Relaxed surfaces of AlIrO4 (Cmmm)

Miller indices refer to the conventional cell with roughly a = 6.4 Å, b = 6.2 Å, c = 3.0 Å. A slab's termination, or an adsorbate's site, needn't be the most stable one. Unless it was free, the lattice is the bulk crystal's, which may come from another functional.

A (100) slab (8 Al, 8 Ir and 32 O atoms), relaxed in r2SCAN:
48
Lattice="6.0351 0 0 0 6.2264 0 0 0 26.2492" pbc="T T F"
O 0 0 7.111
O 3.018 0 7.111
Ir 1.509 0 8.294
Ir 4.526 0 8.294
O 1.509 1.97 8.289
O 4.526 1.97 8.289
O 1.509 4.257 8.289
O 4.526 4.257 8.289
Al 0 3.113 8.546
Al 3.018 3.113 8.546
O 0 0 9.57
O 3.018 0 9.57
O 0 3.113 10.352
O 3.018 3.113 10.352
Al 0 0 11.487
Al 3.018 0 11.487
O 1.509 1.186 11.53
O 4.526 1.186 11.53
O 1.509 5.041 11.53
O 4.526 5.041 11.53
Ir 1.509 3.113 11.607
Ir 4.526 3.113 11.607
O 0 3.113 12.843
O 3.017 3.113 12.843
O 0 0 13.406
O 3.017 0 13.406
Ir 1.509 0 14.643
Ir 4.526 0 14.643
O 1.509 1.927 14.72
O 4.526 1.927 14.719
O 1.509 4.299 14.72
O 4.526 4.299 14.719
Al 0 3.113 14.763
Al 3.018 3.113 14.763
O 0 0 15.898
O 3.018 0 15.898
O 0 3.113 16.679
O 3.018 3.113 16.679
Al 0 0 17.703
Al 3.018 0 17.703
O 1.509 1.143 17.96
O 4.526 1.144 17.96
Ir 1.509 3.113 17.955
Ir 4.526 3.113 17.956
O 1.509 5.083 17.96
O 4.526 5.083 17.96
O 0 3.113 19.138
O 3.018 3.113 19.138

A (310) slab (12 Al, 12 Ir and 48 O atoms), relaxed in r2SCAN with the first 30 atoms held:
72
Lattice="6.0351 0 0 0 9.8551 0 0 0 26.6189" pbc="T T F"
O 0 6.507 11.135
O 3.018 6.507 11.135
Al 0 0 11.322
Al 3.018 0 11.322
O 0 3.348 11.51
O 3.018 3.348 11.51
O 1.509 8.73 11.701
O 4.526 8.73 11.701
Ir 1.509 6.905 12.316
Ir 4.526 6.905 12.316
O 1.509 5.08 12.93
O 4.526 5.08 12.93
O 0 0.606 13.122
O 3.018 0.606 13.122
Al 0 3.954 13.309
Al 3.018 3.954 13.309
O 0 7.303 13.497
O 3.018 7.303 13.497
O 1.509 2.829 13.689
O 4.526 2.829 13.689
Ir 1.509 1.004 14.303
Ir 4.526 1.004 14.303
O 1.509 9.034 14.918
O 4.526 9.034 14.918
O 0 4.561 15.109
O 3.018 4.561 15.109
Al 0 7.909 15.297
Al 3.018 7.909 15.297
O 0 1.402 15.484
O 3.018 1.402 15.484
O 0 8.193 6.872
O 3.018 8.193 6.872
O 1.509 0.752 7.418
O 4.526 0.752 7.418
Ir 1.509 8.58 8.004
Ir 4.526 8.58 8.004
Al 0 1.065 8.229
Al 3.018 1.065 8.229
O 1.509 6.837 8.799
O 4.526 6.837 8.799
O 0 2.566 9.075
O 3.018 2.566 9.075
O 0 9.381 9.238
O 3.018 9.381 9.238
Al 0 5.867 9.459
Al 3.018 5.867 9.459
O 1.509 4.745 9.6
O 4.526 4.745 9.6
Ir 1.509 2.954 10.348
Ir 4.526 2.954 10.348
O 1.509 1.078 10.87
O 4.526 1.078 10.87
O 1.509 6.807 15.687
O 4.526 6.807 15.687
Ir 1.509 4.975 16.325
Ir 4.526 4.975 16.325
O 1.509 3.133 17.024
O 4.526 3.133 17.024
O 0 8.628 17.111
O 3.018 8.628 17.111
Al 0 1.946 17.209
Al 3.018 1.946 17.209
O 0 5.347 17.44
O 3.018 5.347 17.44
O 1.509 0.945 17.771
O 4.526 0.945 17.771
Ir 1.509 8.856 18.38
Ir 4.526 8.856 18.38
O 1.509 7.216 18.917
O 4.526 7.216 18.917
O 0 9.45 19.425
O 3.018 9.45 19.425

A (010) slab (8 Al, 8 Ir and 32 O atoms), relaxed in r2SCAN:
48
Lattice="6.0351 0 0 0 6.291 0 0 0 27.5108" pbc="T T F"
O 1.509 0 7.089
O 4.526 0 7.089
Ir 1.509 0 8.847
Ir 4.526 0 8.847
O 0 1.402 8.89
O 3.018 1.402 8.89
O 0 4.889 8.89
O 3.018 4.889 8.89
Al 0 3.146 9.474
Al 3.018 3.146 9.474
O 1.509 3.146 10.326
O 4.526 3.146 10.326
O 1.509 0 10.87
O 4.526 0 10.87
Al 0 0 12.015
Al 3.018 0 12.015
O 0 1.892 12.26
O 3.018 1.892 12.26
O 0 4.399 12.26
O 3.018 4.399 12.26
Ir 1.509 3.146 12.36
Ir 4.526 3.146 12.36
O 1.509 0 13.276
O 4.526 0 13.276
O 1.509 3.146 14.234
O 4.526 3.146 14.234
Ir 1.509 0 15.151
Ir 4.526 0 15.151
O 0 1.253 15.251
O 3.018 1.253 15.251
O 0 5.038 15.251
O 3.018 5.038 15.251
Al 0 3.146 15.496
Al 3.018 3.146 15.496
O 1.509 3.146 16.641
O 4.526 3.146 16.641
O 1.509 0 17.185
O 4.526 0 17.185
Al 0 0 18.037
Al 3.018 0 18.037
O 0 1.744 18.621
O 3.018 1.744 18.621
O 0 4.547 18.621
O 3.018 4.547 18.621
Ir 1.509 3.146 18.664
Ir 4.526 3.146 18.664
O 1.509 3.146 20.422
O 4.526 3.146 20.422
